Relaxed point defects in AsSb3Ga4 (Pmn21)

Each is one defect in a periodic cell, named by the atoms that it adds and removes. Nearby atoms may have rearranged, and its site needn't be the most stable one. Unless it was free, the lattice is the bulk crystal's, which may come from another functional.

One As vacancy (As5Ga24Sb18, charge -3), loosely relaxed in r2SCAN+rVV10:
47
Lattice="0 7.3019 -6.9655 8.4389 0 -6.9655 -8.4389 -7.3019 -6.9655" pbc="T T T"
Ga 0.305 -0.451 -17.782
Ga 1.305 2.038 -17.446
Sb -0.001 -1.104 -14.955
As -4.241 -1.238 -14.807
Sb 2.07 2.382 -14.831
Ga 2.105 -2.459 -14.007
Ga -2.183 -2.386 -14.036
Ga 4.137 0.993 -13.981
Ga -4.251 1.1 -13.941
Ga 6.223 4.87 -13.935
Ga -0.054 1.26 -13.748
Ga -0.145 -6.19 -13.176
Sb -2.058 -2.376 -11.363
Sb -4.006 -5.976 -11.288
Sb 2.035 -2.6 -11.318
Sb -6.337 -2.423 -11.301
Sb 4.247 1.173 -11.323
Sb -4.403 1.259 -11.281
As 0.002 1.295 -11.284
Sb 2.193 4.947 -11.322
Sb 6.552 5.068 -11.294
Ga -1.388 -4.951 -10.767
Ga 0.039 -1.044 -10.552
Ga -2.1 2.377 -10.49
Ga 2.043 2.437 -10.497
Ga 6.493 2.469 -10.479
Ga -6.379 -4.939 -10.427
Ga -4.194 -1.209 -10.385
Ga 4.156 -1.305 -10.312
Ga 4.332 6.168 -10.331
Sb -2.138 -4.935 -7.968
As -4.272 -1.327 -7.868
Sb -0.027 -1.22 -7.869
As 4.212 -1.257 -7.829
Sb -2.186 2.358 -7.824
Sb 2.116 2.387 -7.846
Sb 6.405 2.359 -7.826
Sb -0.042 6.125 -7.835
Sb -6.509 -5.026 -7.736
Ga -2.239 -2.478 -7.038
Ga 2.192 -2.416 -7.012
Ga 4.241 1.087 -6.983
Ga 2.182 4.895 -6.997
Ga -0.019 1.214 -6.853
Sb -2.103 -2.417 -4.371
As 0.041 1.227 -4.379
Ga 0.014 -1.086 -3.516

One As vacancy (As5Ga24Sb18, charge +1), loosely relaxed in r2SCAN+rVV10:
47
Lattice="0 7.3019 -6.9655 8.4389 0 -6.9655 -8.4389 -7.3019 -6.9655" pbc="T T T"
Ga -0.004 -0.877 -17.736
Ga 1.887 2.363 -17.714
Sb 0.002 -1.12 -15.007
Sb 2.111 2.413 -14.982
As -4.228 -1.301 -14.811
Ga -2.162 -2.415 -14.091
Ga 2.178 -2.381 -14.072
Ga -4.194 1.035 -14.034
Ga 4.206 1.072 -14.023
Ga 6.233 4.877 -13.979
Ga 0.075 1.232 -13.824
Ga 0.161 -6.199 -13.053
Sb 2.063 -2.366 -11.414
Sb -2.096 -2.291 -11.435
Sb -4.218 1.227 -11.391
As 0.006 1.234 -11.359
Sb -4.312 -6.166 -11.318
Sb -6.346 -2.425 -11.3
Sb 4.232 1.186 -11.338
Sb 2.084 4.862 -11.334
Sb 6.343 4.869 -11.323
Ga 0.002 -1.046 -10.489
Ga -1.995 2.417 -10.506
Ga 2.003 2.376 -10.497
Ga -6.518 -4.931 -10.375
Ga -2.334 -4.688 -10.434
Ga 6.479 2.354 -10.371
Ga 4.202 -1.26 -10.305
Ga -4.235 -1.192 -10.345
Ga 4.208 6.013 -10.305
As -4.206 -1.255 -7.874
Sb -2.1 2.386 -7.87
Sb 2.132 2.376 -7.857
Sb -2.079 -4.9 -7.84
As 4.22 -1.252 -7.836
Sb -0.001 -1.186 -7.848
Sb -6.395 -4.98 -7.71
Sb 0.025 6.156 -7.712
Sb 6.523 2.297 -7.643
Ga -2.197 -2.381 -7.013
Ga 2.201 -2.4 -7.039
Ga 4.261 1.085 -7.023
Ga 2.218 4.848 -6.98
Ga 0.017 1.236 -6.833
As -0.004 1.218 -4.364
Sb -2.092 -2.394 -4.345
Ga 0.012 -1.052 -3.459

One As vacancy (As5Ga24Sb18, charge -1), loosely relaxed in r2SCAN+rVV10:
47
Lattice="0 7.3019 -6.9655 8.4389 0 -6.9655 -8.4389 -7.3019 -6.9655" pbc="T T T"
Ga 1.718 1.879 -17.559
Ga 0.303 -0.497 -17.501
Sb 2.096 2.376 -14.879
As -4.278 -1.239 -14.822
Sb 0.026 -1.144 -14.849
Ga -2.23 -2.362 -14.051
Ga 2.201 -2.424 -13.959
Ga 4.174 1.035 -13.976
Ga -4.194 1.097 -14.05
Ga 6.211 4.94 -13.894
Ga -0.016 1.259 -13.769
Ga -0.248 -5.93 -13.188
Sb -2.039 -2.453 -11.396
Sb -4.178 1.158 -11.366
Sb -4.221 -6.06 -11.31
Sb 2.067 -2.661 -11.296
Sb -6.362 -2.396 -11.266
As 0.012 1.223 -11.304
Sb 4.222 1.151 -11.319
Sb 2.115 4.901 -11.318
Sb 6.537 5.1 -11.256
Ga -1.705 -5.088 -10.991
Ga 0.055 -1.12 -10.549
Ga -2.008 2.381 -10.452
Ga 2.015 2.399 -10.499
Ga 6.453 2.481 -10.514
Ga -6.489 -4.898 -10.377
Ga -4.157 -1.291 -10.365
Ga 4.186 -1.339 -10.31
Ga 4.258 6.091 -10.344
Sb -2.044 -4.96 -8.111
As -4.204 -1.292 -7.861
Sb -0.008 -1.177 -7.874
Sb 2.064 2.445 -7.851
Sb 6.31 2.415 -7.868
As 4.196 -1.239 -7.824
Sb -2.162 2.425 -7.8
Sb -6.476 -4.975 -7.678
Sb -0.064 6.273 -7.68
Ga -2.172 -2.478 -7.097
Ga 2.183 -2.406 -7.033
Ga 4.164 1.114 -7.016
Ga 2.148 4.941 -6.96
Ga -0.022 1.249 -6.839
Sb -2.066 -2.442 -4.375
As -0.002 1.245 -4.363
Ga -0.002 -1.033 -3.45

One As vacancy (As5Ga24Sb18, charge -2, atomic moments summing to 0.6 μB), loosely relaxed in r2SCAN+rVV10:
47
Lattice="0 7.3019 -6.9655 8.4389 0 -6.9655 -8.4389 -7.3019 -6.9655" pbc="T T T"
Ga 0.284 -0.497 -17.642
Ga 1.467 1.964 -17.524
Sb 0.012 -1.116 -14.907
Sb 2.077 2.389 -14.867
As -4.252 -1.233 -14.814
Ga -2.201 -2.375 -14.042
Ga 2.151 -2.438 -13.988
Ga 4.147 1.023 -13.985
Ga -4.221 1.106 -13.984
Ga 6.22 4.902 -13.918
Ga -0.033 1.271 -13.758
Ga -0.178 -6.077 -13.172
Sb -2.053 -2.426 -11.378
Sb -4.089 -6.006 -11.289
Sb 2.039 -2.621 -11.312
Sb -6.35 -2.412 -11.289
Sb -4.318 1.211 -11.313
Sb 4.226 1.162 -11.324
As 0.005 1.261 -11.293
Sb 2.152 4.928 -11.323
Sb 6.532 5.076 -11.278
Ga -1.476 -5.038 -10.864
Ga 0.032 -1.08 -10.553
Ga -2.066 2.369 -10.476
Ga 2.026 2.423 -10.495
Ga 6.469 2.466 -10.488
Ga -6.425 -4.924 -10.412
Ga -4.179 -1.252 -10.373
Ga 4.166 -1.323 -10.31
Ga 4.29 6.139 -10.338
Sb -2.095 -4.935 -8.017
As -4.238 -1.303 -7.864
Sb -0.016 -1.193 -7.873
As 4.208 -1.248 -7.827
Sb -2.17 2.388 -7.815
Sb 2.1 2.413 -7.845
Sb 6.372 2.378 -7.841
Sb -0.043 6.183 -7.77
Sb -6.487 -5.001 -7.719
Ga -2.204 -2.463 -7.061
Ga 2.189 -2.403 -7.024
Ga 4.214 1.1 -6.989
Ga 2.177 4.915 -6.982
Ga -0.015 1.236 -6.844
Sb -2.094 -2.435 -4.37
As 0.017 1.233 -4.371
Ga -0.002 -1.065 -3.49

One As vacancy (As5Ga24Sb18, charge -4, atomic moments summing to 0.6 μB), relaxed in r2SCAN+rVV10:
47
Lattice="0 7.3019 -6.9655 8.4389 0 -6.9655 -8.4389 -7.3019 -6.9655" pbc="T T T"
Ga 0.127 -0.414 -17.707
Ga 1.314 2.051 -17.653
Sb -0.017 -1.149 -14.899
Sb 2.06 2.365 -14.922
As -4.229 -1.255 -14.799
Ga -2.185 -2.424 -13.978
Ga 2.137 -2.443 -13.982
Ga 4.13 1.031 -13.994
Ga -4.239 1.093 -13.94
Ga 6.24 4.881 -13.948
Ga -0.033 1.249 -13.767
Ga -0.028 -6.101 -13.122
Sb -4.049 -6.016 -11.292
Sb -2.079 -2.464 -11.308
Sb 2.062 -2.545 -11.305
Sb -6.404 -2.366 -11.286
Sb 4.252 1.201 -11.328
Sb -4.369 1.258 -11.284
As 0.008 1.297 -11.294
Sb 2.164 4.934 -11.329
Sb 6.497 5.015 -11.3
Ga -1.39 -5.096 -10.733
Ga 0.01 -1.053 -10.564
Ga -6.356 -4.894 -10.474
Ga -2.081 2.383 -10.513
Ga 2.039 2.435 -10.484
Ga 6.478 2.471 -10.457
Ga -4.21 -1.217 -10.388
Ga 4.165 -1.262 -10.324
Ga 4.302 6.131 -10.328
Sb -2.137 -4.94 -7.945
As -4.26 -1.294 -7.867
Sb -0.022 -1.22 -7.868
Sb -6.455 -4.988 -7.797
As 4.209 -1.271 -7.837
Sb 6.443 2.333 -7.806
Sb -2.17 2.368 -7.842
Sb 2.133 2.385 -7.828
Sb -0.025 6.168 -7.814
Ga -2.239 -2.47 -7.035
Ga 2.192 -2.46 -7.03
Ga 4.266 1.067 -6.983
Ga 2.181 4.906 -6.979
Ga -0.015 1.215 -6.842
Sb -2.099 -2.398 -4.366
As 0.037 1.244 -4.369
Ga 0.014 -1.068 -3.5

One Sb vacancy (As6Ga24Sb17, charge +3), relaxed in r2SCAN+rVV10:
47
Lattice="0 7.3019 -6.9655 8.4389 0 -6.9655 -8.4389 -7.3019 -6.9655" pbc="T T T"
As 0.013 1.232 -18.318
Ga 0.008 -1.043 -17.463
Ga 1.998 2.381 -17.496
As -4.238 -1.253 -14.789
Sb -0.045 -1.152 -14.81
Sb 2.103 2.338 -14.849
Ga -2.22 -2.394 -13.972
Ga 2.115 -2.422 -13.965
Ga -4.25 1.052 -13.981
Ga 6.274 4.898 -13.959
Ga 4.197 1.024 -13.927
Ga -0.007 -6.088 -13.818
Ga 2.698 4.658 -13.835
Ga -0.001 1.261 -13.745
Sb -4.226 -6.116 -11.288
Sb -6.348 -2.398 -11.342
Sb -2.163 -2.437 -11.295
Sb 2.15 -2.425 -11.291
Sb -4.215 1.199 -11.341
Sb 4.247 1.209 -11.304
As -0.001 1.317 -11.285
Sb 2.139 4.894 -11.304
Sb 6.352 4.923 -11.314
Ga -0.015 -1.058 -10.981
Ga -6.406 -4.859 -10.469
Ga -1.996 -4.936 -10.543
Ga -2.048 2.427 -10.51
Ga 2.04 2.4 -10.489
Ga 6.419 2.457 -10.454
Ga -4.269 -1.205 -10.338
Ga 4.245 -1.199 -10.336
Ga 4.247 6.084 -10.276
Sb -2.103 -4.972 -7.894
As -4.337 -1.243 -7.873
As 4.304 -1.192 -7.883
Sb -2.186 2.374 -7.875
Sb 2.173 2.368 -7.859
Sb 0.003 6.091 -7.896
Sb -6.344 -4.908 -7.835
Sb 6.322 2.417 -7.819
Ga 2.201 4.898 -7.018
Ga -2.667 -2.654 -6.913
Ga 4.268 1.072 -6.938
Ga -0.005 1.684 -6.677
Sb -2.081 -2.388 -4.388
As 0.004 1.295 -4.298
Ga 0.02 -1.037 -3.585

One Sb vacancy (As6Ga24Sb17, charge -3), loosely relaxed in r2SCAN+rVV10:
47
Lattice="0 7.3019 -6.9655 8.4389 0 -6.9655 -8.4389 -7.3019 -6.9655" pbc="T T T"
As -0.009 1.306 -18.227
Ga -0.008 -1.035 -17.476
Ga 2.014 2.477 -17.416
As -4.254 -1.228 -14.792
Sb 0 -1.124 -14.811
Sb 2.149 2.546 -14.775
Ga -2.209 -2.334 -13.958
Ga 4.302 1.194 -14.018
Ga 6.245 4.798 -14.005
Ga 2.208 -2.331 -13.936
Ga -4.207 1.117 -13.949
Ga 0.029 1.337 -13.822
Ga -0.002 -6.014 -13.732
As 0.013 1.359 -11.364
Sb -4.225 -6.033 -11.324
Sb -6.336 -2.408 -11.329
Sb -2.051 -2.307 -11.297
Sb 2.057 -2.321 -11.288
Sb -4.211 1.236 -11.288
Sb 4.223 1.253 -11.323
Sb 6.321 4.914 -11.322
Sb 2.08 4.962 -11.305
Ga -6.537 -4.92 -10.481
Ga -2.038 -4.807 -10.451
Ga 6.505 2.396 -10.485
Ga -2.008 2.468 -10.375
Ga 2.037 2.478 -10.403
Ga -4.235 -1.209 -10.293
Ga 4.206 -1.169 -10.275
Ga 0.003 -0.872 -10.344
Ga 4.205 6.133 -10.317
Ga -0.005 -1.201 -7.916
Sb -6.329 -4.847 -7.81
Sb -2.11 -4.749 -7.8
As -4.246 -1.172 -7.815
As 4.253 -1.219 -7.795
Sb 1.842 2.178 -7.772
Sb 6.33 2.46 -7.818
Sb -0.008 6.141 -7.778
Sb -1.797 2.241 -7.738
Ga 4.172 1.147 -7.06
Ga 2.088 -2.163 -7.022
Ga -2.102 -2.126 -6.98
Ga 2.168 4.768 -7.047
As -0.014 1.251 -4.541
Sb -2.115 -2.355 -4.315
Ga -0.022 -0.944 -3.474

One Sb vacancy (As6Ga24Sb17, charge +1), loosely relaxed in r2SCAN+rVV10:
47
Lattice="0 7.3019 -6.9655 8.4389 0 -6.9655 -8.4389 -7.3019 -6.9655" pbc="T T T"
As 0.184 1.41 -18.242
Ga 0.029 -0.987 -17.475
As -4.216 -1.241 -14.785
Sb -0.017 -1.155 -14.791
Sb 2.157 2.45 -14.822
Ga 2.244 -2.422 -14.385
Ga -2.21 -2.415 -13.999
Ga 6.197 4.89 -13.974
Ga -4.166 1.05 -13.927
Ga 4.227 1.094 -13.942
Ga 0.031 1.293 -13.824
Ga -0.011 -6.05 -13.731
As 0.048 1.329 -11.356
Sb -4.185 -6.138 -11.346
Sb -6.327 -2.403 -11.329
Sb -2.087 -2.435 -11.348
Sb 4.119 0.94 -11.301
Sb -4.197 1.226 -11.297
Sb 2.072 4.9 -11.257
Sb 6.325 4.858 -11.317
Ga -6.416 -4.913 -10.511
Ga -1.958 -4.928 -10.508
Ga 2.231 -4.482 -10.512
Ga 6.366 2.299 -10.494
Ga 2.075 2.397 -10.478
Ga -1.987 2.452 -10.504
Ga 3.701 -1.714 -10.45
Ga -4.222 -1.222 -10.299
Ga -0.268 -0.851 -10.344
Ga 4.214 6.067 -10.288
Sb -2.116 -4.912 -7.86
As 4.209 -1.273 -7.948
Sb -6.302 -4.975 -7.822
As -4.141 -1.234 -7.828
Sb 0.073 -1.216 -7.773
Sb -2.098 2.393 -7.836
Sb 2.131 2.4 -7.832
Sb 6.326 2.385 -7.842
Sb -0.016 6.118 -7.779
Ga -2.155 -2.442 -6.978
Ga 4.222 1.03 -7.047
Ga 2.219 4.902 -7.013
Ga 2.324 -2.409 -6.905
Ga 0.021 1.246 -6.811
Sb -2.216 -2.363 -4.344
As -0.002 1.225 -4.339
Ga -0.067 -1.063 -3.461

One Sb vacancy (As6Ga24Sb17, charge -1), loosely relaxed in r2SCAN+rVV10:
47
Lattice="0 7.3019 -6.9655 8.4389 0 -6.9655 -8.4389 -7.3019 -6.9655" pbc="T T T"
As 0.214 1.464 -18.216
Ga 0.054 -0.959 -17.488
As -4.292 -1.195 -14.793
Sb -0.09 -1.162 -14.846
Sb 2.144 2.452 -14.788
Ga -2.294 -2.369 -13.967
Ga 4.237 1.069 -13.956
Ga 6.162 4.886 -13.968
Ga -4.279 1.122 -13.935
Ga -0.032 1.291 -13.868
Ga -0.003 -6.012 -13.71
Ga 1.942 -2.198 -13.418
As 0.103 1.181 -11.396
Sb -4.202 -6.108 -11.32
Sb -6.306 -2.398 -11.325
Sb -2.011 -2.352 -11.31
Sb 4.157 0.887 -11.297
Sb -4.169 1.184 -11.277
Sb 2.076 4.893 -11.268
Sb 6.334 4.865 -11.308
Ga 0.501 -1.288 -11.045
Ga -1.901 2.357 -10.557
Ga 2.076 2.355 -10.553
Ga -1.961 -4.869 -10.534
Ga 2.372 -4.403 -10.459
Ga 3.697 -1.863 -10.458
Ga 6.377 2.279 -10.493
Ga -6.431 -4.868 -10.411
Ga 4.212 6.073 -10.297
Ga -4.227 -1.241 -10.187
Sb 0.097 -1.231 -8.096
Sb -2.18 -4.871 -7.871
As 4.174 -1.291 -7.931
Sb -2.081 2.381 -7.867
Sb 2.124 2.419 -7.881
Sb 6.299 2.398 -7.823
Sb -0.056 6.146 -7.77
Sb -6.375 -4.721 -7.674
As -4.342 -1.289 -7.69
Ga -2.173 -2.352 -7.077
Ga 4.193 1.032 -7.05
Ga 2.171 4.915 -7.017
Ga 2.2 -2.365 -6.931
Ga 0.048 1.172 -6.901
Sb -2.152 -2.433 -4.401
As 0.027 1.207 -4.362
Ga -0.068 -1.08 -3.462

One Sb vacancy (As6Ga24Sb17, charge -2, atomic moments summing to 0.6 μB), loosely relaxed in r2SCAN+rVV10:
47
Lattice="0 7.3019 -6.9655 8.4389 0 -6.9655 -8.4389 -7.3019 -6.9655" pbc="T T T"
As -0.003 1.309 -18.228
Ga -0.004 -1.031 -17.475
Ga 2.017 2.476 -17.421
As -4.255 -1.227 -14.787
Sb -0.009 -1.127 -14.811
Sb 2.145 2.537 -14.779
Ga -2.213 -2.34 -13.96
Ga 4.292 1.187 -14.008
Ga 6.258 4.797 -14.001
Ga 2.194 -2.327 -13.934
Ga -4.222 1.117 -13.946
Ga 0.018 1.329 -13.831
Ga -0.02 -6.01 -13.733
As -0.003 1.357 -11.366
Sb -4.213 -6.036 -11.314
Sb -6.332 -2.4 -11.314
Sb -2.053 -2.311 -11.293
Sb 2.059 -2.316 -11.275
Sb -4.214 1.241 -11.287
Sb 4.229 1.257 -11.31
Sb 6.327 4.926 -11.321
Sb 2.088 4.963 -11.299
Ga -6.516 -4.912 -10.473
Ga -2.026 -4.811 -10.451
Ga 6.516 2.405 -10.516
Ga -0.007 -0.873 -10.357
Ga -2.019 2.475 -10.38
Ga 2.014 2.474 -10.436
Ga -4.231 -1.203 -10.29
Ga 4.213 -1.17 -10.277
Ga 4.21 6.131 -10.309
Ga 0.004 -1.213 -7.908
Sb -6.34 -4.842 -7.803
Sb -2.122 -4.76 -7.804
As -4.243 -1.169 -7.807
As 4.262 -1.235 -7.796
Sb 1.852 2.226 -7.786
Sb 6.31 2.458 -7.838
Sb -0.009 6.154 -7.785
Sb -1.781 2.244 -7.743
Ga -2.116 -2.155 -6.991
Ga 2.093 -2.185 -7.02
Ga 4.158 1.119 -7.038
Ga 2.158 4.805 -7.027
As 0.024 1.243 -4.541
Sb -2.108 -2.349 -4.323
Ga -0.012 -0.956 -3.479

One Ga vacancy (As6Ga23Sb18, charge -3), loosely relaxed in r2SCAN+rVV10:
47
Lattice="0 7.3019 -6.9655 8.4389 0 -6.9655 -8.4389 -7.3019 -6.9655" pbc="T T T"
Ga -0.011 -0.943 -17.452
Ga 1.913 2.38 -17.456
As -4.238 -1.266 -14.801
Sb -0.007 -1.205 -14.786
Sb 2.123 2.393 -14.798
Ga -2.221 -2.543 -14.055
Ga -4.333 1.115 -14.063
Ga 2.219 -2.515 -14.041
Ga 4.232 1.043 -13.963
Ga 6.33 4.928 -14.016
Ga -0.008 1.231 -13.786
As -0.009 -6.025 -11.505
Sb -6.378 -2.4 -11.356
Sb -2.121 -2.418 -11.362
Sb -4.251 1.215 -11.367
Sb -4.209 -6.093 -11.328
Sb 2.105 -2.417 -11.35
Sb 4.258 1.191 -11.3
As -0.001 1.254 -11.311
Sb 2.096 4.898 -11.315
Sb 6.366 4.887 -11.326
Ga -1.941 -4.922 -10.49
Ga -0.018 -1.074 -10.528
Ga -2.043 2.406 -10.506
Ga 2.022 2.402 -10.478
Ga -6.408 -4.875 -10.404
Ga -4.245 -1.219 -10.367
Ga 6.465 2.415 -10.38
Ga 4.198 -1.241 -10.289
Ga 4.233 6.078 -10.316
As -4.224 -1.262 -7.874
Sb 0.004 -1.206 -7.858
Sb -2.11 2.393 -7.851
Sb -6.616 -5.034 -7.764
Sb -2.136 -4.914 -7.836
As 4.234 -1.256 -7.811
Sb 2.161 2.398 -7.833
Sb -0.04 6.404 -7.783
Sb 6.659 2.213 -7.737
Ga 4.353 1.117 -7.052
Ga 2.093 4.959 -7.085
Ga -2.213 -2.409 -7.026
Ga 2.222 -2.406 -6.995
Ga 0.032 1.231 -6.833
Sb -2.098 -2.393 -4.366
As 0.026 1.241 -4.371
Ga -0.004 -1.056 -3.452

One Ga vacancy (As6Ga23Sb18, charge -2, atomic moments summing to 0.6 μB), loosely relaxed in r2SCAN+rVV10:
47
Lattice="0 7.3019 -6.9655 8.4389 0 -6.9655 -8.4389 -7.3019 -6.9655" pbc="T T T"
Ga -0.006 -0.941 -17.452
Ga 1.904 2.357 -17.454
As -4.219 -1.279 -14.806
Sb -0.027 -1.19 -14.791
Sb 2.109 2.404 -14.798
Ga -2.218 -2.541 -14.041
Ga 2.157 -2.514 -14.011
Ga -4.32 1.081 -14.034
Ga 4.221 1.064 -13.969
Ga 6.312 4.993 -13.982
Ga -0.018 1.249 -13.769
As -0.023 -6.031 -11.545
Sb -2.12 -2.436 -11.359
Sb -4.204 -6.097 -11.334
Sb -6.373 -2.4 -11.33
Sb 2.104 -2.435 -11.336
Sb -4.255 1.195 -11.346
As -0.003 1.244 -11.304
Sb 4.253 1.189 -11.311
Sb 2.106 4.891 -11.324
Sb 6.37 4.884 -11.314
Ga -1.934 -4.938 -10.48
Ga -0.018 -1.088 -10.531
Ga -2.042 2.396 -10.502
Ga 2.022 2.394 -10.484
Ga -6.42 -4.903 -10.443
Ga 6.458 2.399 -10.373
Ga -4.232 -1.241 -10.345
Ga 4.207 -1.244 -10.304
Ga 4.236 6.072 -10.321
As -4.253 -1.278 -7.857
Sb -0.005 -1.196 -7.867
Sb -2.1 2.435 -7.852
Sb -6.601 -5.092 -7.803
Sb -2.151 -4.908 -7.829
As 4.232 -1.225 -7.83
Sb 2.159 2.424 -7.843
Sb 0.019 6.422 -7.812
Sb 6.698 2.213 -7.727
Ga 4.353 1.148 -7.052
Ga -2.219 -2.398 -7.014
Ga 2.218 -2.383 -7
Ga 2.124 4.97 -7.049
Ga 0.032 1.248 -6.855
Sb -2.09 -2.402 -4.357
As 0.006 1.242 -4.4
Ga 0.015 -1.051 -3.48

One interstitial As atom (As7Ga24Sb18, charge +1), relaxed in r2SCAN+rVV10:
49
Lattice="0 7.3019 -6.9655 8.4389 0 -6.9655 -8.4389 -7.3019 -6.9655" pbc="T T T"
As -0.175 1.318 -18.233
Ga -0.091 -1.016 -17.47
Ga 1.909 2.438 -17.504
As -4.301 -1.349 -14.889
Sb 2.105 2.452 -14.875
Sb -0.082 -1.146 -14.805
Ga -4.612 0.946 -14.156
Ga 2.165 -2.273 -13.988
Ga 4.197 1.146 -14.008
Ga 6.226 4.929 -14.001
Ga -2.26 -2.393 -13.947
Ga 0.026 1.288 -13.795
Ga -0.114 -6.016 -13.738
Sb -2.783 0.725 -12.041
As -5.383 0.623 -11.717
Sb -6.514 -2.522 -11.362
Sb 2.101 -2.387 -11.358
Sb 4.305 1.188 -11.353
Sb 2.063 4.912 -11.351
Sb 6.305 4.897 -11.358
Sb -4.308 -6.083 -11.307
Sb -2.159 -2.307 -11.272
As 0.274 1.301 -11.319
Ga -6.576 -4.974 -10.52
Ga 0.049 -0.999 -10.479
Ga 6.441 2.428 -10.498
Ga -1.73 2.512 -10.471
Ga 2.213 2.464 -10.47
Ga -2.182 -4.861 -10.388
Ga 4.18 6.069 -10.385
Ga -4.456 -1.334 -10.315
Ga 4.183 -1.208 -10.284
Sb -6.528 -4.755 -7.89
As -4.277 -1.158 -7.868
Sb -2.13 2.437 -7.88
Sb 6.24 2.428 -7.856
Sb -0.049 -1.21 -7.847
As 4.192 -1.226 -7.825
Sb 2.071 2.371 -7.845
Sb -0.026 6.17 -7.826
Sb -2.252 -4.892 -7.697
Ga 2.186 -2.379 -7.021
Ga -2.288 -2.345 -6.999
Ga 4.179 1.081 -6.996
Ga 2.138 4.861 -7.036
Ga -0.05 1.217 -6.852
Sb -2.138 -2.364 -4.36
As -0.075 1.178 -4.389
Ga -0.04 -1.07 -3.504

One interstitial As atom (As7Ga24Sb18, charge +3), loosely relaxed in r2SCAN+rVV10:
49
Lattice="0 7.3019 -6.9655 8.4389 0 -6.9655 -8.4389 -7.3019 -6.9655" pbc="T T T"
As 0.023 1.301 -18.263
Ga 2.273 2.245 -17.511
Ga -0.001 -1.068 -17.44
As -4.236 -1.306 -14.831
Sb -0.031 -1.206 -14.813
Sb 2.153 2.41 -14.829
Ga -2.209 -2.462 -14.047
Ga 2.136 -2.464 -14.037
Ga -4.246 0.985 -14.046
Ga 4.262 1.056 -13.98
Ga 6.238 4.899 -13.98
Ga 0.022 1.237 -13.864
Ga -0.002 -6.049 -13.787
Sb -4.317 -6.136 -11.398
Sb -6.363 -2.435 -11.357
Sb -2.087 -2.256 -11.351
Sb -4.024 0.999 -11.399
As 0.074 1.468 -11.418
Sb 6.346 4.914 -11.351
Sb 2.114 -2.398 -11.338
Sb 4.23 1.2 -11.35
Sb 2.099 4.961 -11.338
Ga 0.021 -0.767 -10.587
Ga -2.185 -4.964 -10.523
Ga -6.504 -4.916 -10.525
Ga -1.986 2.437 -10.508
Ga 6.448 2.417 -10.544
Ga 2.089 2.499 -10.513
Ga 4.244 -1.193 -10.262
Ga 4.234 6.071 -10.33
Ga -4.301 -1.331 -10.206
As 0.023 -3.556 -9.826
Sb -6.334 -4.95 -7.879
Sb -0.015 -1.274 -7.931
Sb -2.115 2.394 -7.88
Sb 2.117 2.384 -7.88
Sb 6.334 2.36 -7.888
Sb -2.133 -4.891 -7.839
As -4.28 -1.262 -7.77
As 4.225 -1.254 -7.831
Sb -0.012 6.111 -7.804
Ga 4.227 1.06 -7.07
Ga -2.252 -2.391 -6.986
Ga 2.233 -2.381 -6.997
Ga 2.189 4.883 -7.03
Ga 0.005 1.278 -6.864
Sb -2.122 -2.39 -4.356
As -0.027 1.192 -4.407
Ga -0.015 -1.064 -3.481

One interstitial As atom (As7Ga24Sb18, charge -1), loosely relaxed in r2SCAN+rVV10:
49
Lattice="0 7.3019 -6.9655 8.4389 0 -6.9655 -8.4389 -7.3019 -6.9655" pbc="T T T"
As 0.015 1.228 -18.309
Ga 0.09 -0.987 -17.403
Ga 2.002 2.249 -17.411
As -4.212 -1.311 -14.817
Sb 0.069 -1.251 -14.774
Sb -2.064 2.278 -14.828
Sb 2.174 2.332 -14.794
Ga 2.239 -2.589 -14.001
Ga -2.172 -2.451 -14.01
Ga 4.15 0.715 -13.985
Ga -4.191 0.992 -13.979
Ga 6.176 4.772 -13.893
Ga 0.01 -6.184 -13.802
Ga 0.076 1.177 -13.755
As 3.185 0.21 -11.772
Sb 4.322 2.622 -11.652
Sb -4.215 -6.079 -11.375
Sb 2.094 -2.639 -11.353
Sb -6.365 -2.44 -11.377
Sb -2.025 -2.436 -11.377
Sb -4.207 1.108 -11.325
As 0.04 1.255 -11.296
Sb 1.95 5.093 -11.312
Sb 6.404 5.085 -11.262
Ga -6.45 -4.927 -10.547
Ga -1.994 -4.913 -10.514
Ga 0.097 -1.091 -10.549
Ga -4.196 -1.358 -10.427
Ga -2.012 2.343 -10.45
Ga 1.973 2.579 -10.447
Ga 6.544 2.578 -10.424
Ga 4.216 -1.44 -10.343
Ga 4.168 6.123 -10.325
As -4.217 -1.518 -7.992
Sb -6.324 -5.058 -7.903
Sb 0.014 -1.256 -7.889
As 4.224 -1.322 -7.865
Sb -0.074 6.003 -7.855
Sb -2.214 2.251 -7.778
Sb 2.121 2.354 -7.846
Sb 6.352 2.351 -7.836
Ga -2.175 -2.525 -7.067
Ga 4.24 1.008 -7.064
Ga 2.192 4.863 -7.055
Ga 2.218 -2.444 -6.986
Ga -0.009 1.177 -6.867
Sb -2.096 -2.489 -4.401
As -0.057 1.291 -4.4
Ga -0.143 -0.945 -3.519
